Relaxed surfaces of HgZnSe2 (P-4m2)

Miller indices refer to the conventional cell with roughly a = 4.1 Å, c = 6.0 Å. A slab's termination, or an adsorbate's site, needn't be the most stable one. Unless it was free, the lattice is the bulk crystal's, which may come from another functional.

A (112) slab (4 Hg, 8 Se and 4 Zn atoms), relaxed in r2SCAN+rVV10 with the first 8 atoms held:
16
Lattice="5.848 0 0 0 8.3533 0 0 0 20.6311" pbc="T T F"
Se 1.462 0.008 9.158
Hg 2.924 2.212 9.272
Zn 2.924 6.389 9.272
Se 1.462 4.416 9.385
Se 4.386 6.314 11.246
Hg 0 0.165 11.359
Zn 0 4.342 11.359
Se 4.386 2.369 11.473
Se 4.305 2.04 6.978
Se 4.108 6.506 7.134
Zn 5.382 0.066 7.749
Hg 5.324 4.295 7.653
Zn 2.458 2.311 12.882
Hg 2.4 6.435 12.978
Se 1.184 4.224 13.497
Se 1.381 0.337 13.653

A (112) slab (4 Hg, 8 Se and 4 Zn atoms), relaxed in r2SCAN+rVV10 with the first 8 atoms held:
16
Lattice="5.848 0 0 0 8.3533 0 0 0 20.6311" pbc="T T F"
Se 4.305 2.04 5.728
Se 4.108 6.506 5.884
Hg 5.324 4.295 6.403
Zn 5.382 0.066 6.499
Se 1.462 0.008 7.908
Hg 2.924 2.212 8.022
Zn 2.924 6.389 8.022
Se 1.462 4.416 8.135
Se 4.433 6.333 9.972
Se 4.439 2.334 10.2
Zn 0.048 4.344 10.173
Hg 0.163 0.135 10.284
Zn 2.552 2.307 11.657
Hg 2.513 6.397 11.745
Se 1.248 4.211 12.283
Se 1.532 0.316 12.516

A (112) slab with CO added as an adsorbate (1 C, 4 Hg, 1 O, 8 Se and 4 Zn atoms), relaxed in r2SCAN+rVV10 with the first 8 atoms held:
18
Lattice="5.848 0 0 0 8.3533 0 0 0 20.6311" pbc="T T F"
Se 4.305 2.04 5.728
Se 4.108 6.506 5.884
Hg 5.324 4.295 6.403
Zn 5.382 0.066 6.499
Se 1.462 0.008 7.908
Hg 2.924 2.212 8.022
Zn 2.924 6.389 8.022
Se 1.462 4.416 8.135
Se 4.444 6.356 9.976
Se 4.423 2.357 10.187
Zn 0.051 4.34 10.168
Hg 0.182 0.2 10.267
Hg 2.525 6.431 11.733
Zn 2.733 2.363 11.91
Se 1.245 4.246 12.285
Se 1.514 0.342 12.521
C 3.973 2.461 13.715
O 4.461 2.41 14.726

A (112) slab with CO added as an adsorbate (1 C, 4 Hg, 1 O, 8 Se and 4 Zn atoms), relaxed in r2SCAN+rVV10 with the first 8 atoms held:
18
Lattice="5.848 0 0 0 8.3533 0 0 0 20.6311" pbc="T T F"
Se 4.305 2.04 5.728
Se 4.108 6.506 5.884
Hg 5.324 4.295 6.403
Zn 5.382 0.066 6.499
Se 1.462 0.008 7.908
Hg 2.924 2.212 8.022
Zn 2.924 6.389 8.022
Se 1.462 4.416 8.135
Se 4.44 6.339 9.959
Se 4.438 2.343 10.209
Zn 0.05 4.354 10.17
Hg 0.162 0.139 10.278
Zn 2.545 2.303 11.653
Hg 2.58 6.389 11.787
Se 1.257 4.219 12.275
Se 1.535 0.305 12.506
C 4.579 6.227 14.013
O 5.01 6.2 15.052
